Relaxed surfaces of TlIn2F7 (C2/m)

Miller indices refer to the conventional cell with roughly a = 12.8 Å, b = 8.2 Å, c = 6.4 Å, beta = 117.4°. A slab's termination, or an adsorbate's site, needn't be the most stable one. Unless it was free, the lattice is the bulk crystal's, which may come from another functional.

A (100) slab (28 F, 8 In and 4 Tl atoms), relaxed in r2SCAN+rVV10:
40
Lattice="6.337 0 0 0 8.171 0 0 0 25.5854" pbc="T T F"
F 5.313 1.549 7.213
F 5.313 6.622 7.213
Tl 0.979 0 7.408
F 4.872 4.086 8.786
In 4.595 2.034 9.004
F 2.5 2.095 8.96
F 2.5 6.076 8.96
In 4.595 6.137 9.004
F 4.257 0 9.468
F 0.131 1.625 9.856
F 0.131 6.546 9.856
In 1.824 2.056 11.033
F 3.96 2.425 10.974
F 1.464 4.086 11.006
F 3.96 5.746 10.974
In 1.824 6.115 11.033
F 2.098 0 11.217
Tl 4.691 0 12.493
F 0.294 1.954 12.509
F 0.294 6.217 12.509
F 2.658 2.131 13.077
Tl 4.599 4.086 13.092
F 2.658 6.04 13.077
F 0.855 4.086 14.368
F 1.489 0 14.58
F 5.329 1.661 14.611
In 1.128 2.029 14.553
In 1.128 6.142 14.553
F 5.329 6.51 14.611
F 2.822 2.46 15.73
F 2.822 5.711 15.73
F 5.032 4.086 16.117
F 0.452 1.991 16.625
In 4.695 2.051 16.581
In 4.695 6.12 16.581
F 0.452 6.18 16.625
F 4.418 0 16.799
Tl 1.974 4.086 18.177
F 3.977 2.536 18.372
F 3.977 5.635 18.372

A (001) slab (28 F, 8 In and 4 Tl atoms), relaxed in r2SCAN+rVV10:
40
Lattice="7.6 0 0 -3.2076 6.89 0 0 0 25.6398" pbc="T T F"
F 3.001 1.104 7.308
F 4.658 3.703 7.308
Tl 5.495 1.342 7.486
F -2.475 6.423 8.619
F 0.388 2.379 9.008
F 2.4 5.534 9.008
In 2.05 1.105 9.057
In 4.256 4.566 9.057
F 3.296 2.744 9.655
F -1.582 3.848 9.901
F 0.236 6.7 9.901
F 5.977 1.035 10.748
F 1.287 1.184 11.018
F 3.863 5.223 11.018
In -0.321 2.631 11.051
In 1.872 6.071 11.051
F 1.018 4.196 11.331
F 3.857 0.091 12.525
F 5.938 3.355 12.525
Tl 3.192 2.81 12.599
Tl -2.222 6.262 13.041
F 0.321 2.091 13.115
F 2.633 5.716 13.115
F -0.048 4.876 14.309
F 2.89 0.998 14.622
In -0.902 3.001 14.588
F 4.708 3.849 14.622
In 1.291 6.441 14.588
F 5.801 1.147 14.892
F 0.734 2.372 15.739
F 2.552 5.224 15.739
F -2.326 6.328 15.985
In 2.128 1.077 16.583
F -1.429 3.538 16.631
In 4.314 4.506 16.583
F 0.582 6.693 16.631
F 3.446 2.649 17.02
Tl 6.283 0.84 18.154
F 1.177 1.078 18.332
F 3.912 5.368 18.332

A (10-1) slab (56 F, 16 In and 8 Tl atoms), relaxed in r2SCAN+rVV10 with the first 30 atoms held:
80
Lattice="8.171 0 0 0 11.384 0 0 0 27.0649" pbc="T T F"
F 0 1.303 11.304
In 2.047 1.255 11.734
In 6.124 1.255 11.734
F 0 4.748 11.746
Tl 0 8.811 11.891
Tl 4.086 8.625 12.007
F 4.086 1.305 12.153
In 2.039 4.798 12.164
In 6.132 4.798 12.164
F 4.086 4.75 12.595
F 1.834 6.839 12.723
F 6.337 6.839 12.723
F 1.781 2.848 13.124
F 6.39 2.848 13.124
F 1.599 0.241 13.532
F 6.572 0.241 13.532
F 1.781 9.017 13.941
F 6.39 9.017 13.941
F 1.834 5.026 14.342
F 6.337 5.026 14.342
F 4.086 7.116 14.47
In 2.039 7.068 14.901
In 6.132 7.068 14.901
F 4.086 10.56 14.912
Tl 4.086 3.24 15.057
Tl 0 3.054 15.174
F 0 7.117 15.319
In 2.047 10.61 15.33
In 6.124 10.61 15.33
F 0 10.562 15.761
F 1.045 0.161 7.569
F 6.282 5.16 7.63
F 1.774 8.708 7.601
F 6.362 8.761 7.634
F 1.919 5.149 7.738
F 4.114 6.954 8.219
Tl 0.323 2.458 8.479
In 6.161 6.87 8.63
F 4.059 10.343 8.638
Tl 4.12 3.768 8.688
In 2.052 6.921 8.654
In 1.965 10.385 8.957
In 6.073 10.241 9.082
F 6.241 0.893 9.244
F 0.003 6.943 9.186
F 8.092 10.092 9.536
F 2.379 1.05 9.593
F 2.323 8.483 10.017
F 5.853 8.368 10.081
F 5.643 5.692 10.33
F 2.584 5.797 10.38
F 5.851 3.12 10.746
F 2.264 3.229 10.756
F 2.127 10.608 11.168
F 5.747 10.674 11.157
F 2.424 1.191 15.908
F 6.045 1.257 15.897
F 5.907 8.636 16.309
F 2.32 8.745 16.319
F 5.587 6.068 16.685
F 2.528 6.173 16.735
F 5.848 3.382 17.048
F 2.318 3.497 16.984
F 0.079 1.773 17.529
F 5.792 10.815 17.471
F 1.93 10.972 17.821
F 8.168 4.922 17.879
In 2.098 1.624 17.983
In 6.206 1.48 18.108
F 4.112 1.522 18.427
In 6.119 4.945 18.411
In 2.01 4.996 18.434
Tl 4.051 8.097 18.377
Tl 7.848 9.407 18.586
F 4.057 4.912 18.845
F 6.252 6.716 19.327
F 1.809 3.104 19.43
F 1.889 6.705 19.435
F 7.126 0.321 19.496
F 6.397 3.157 19.464
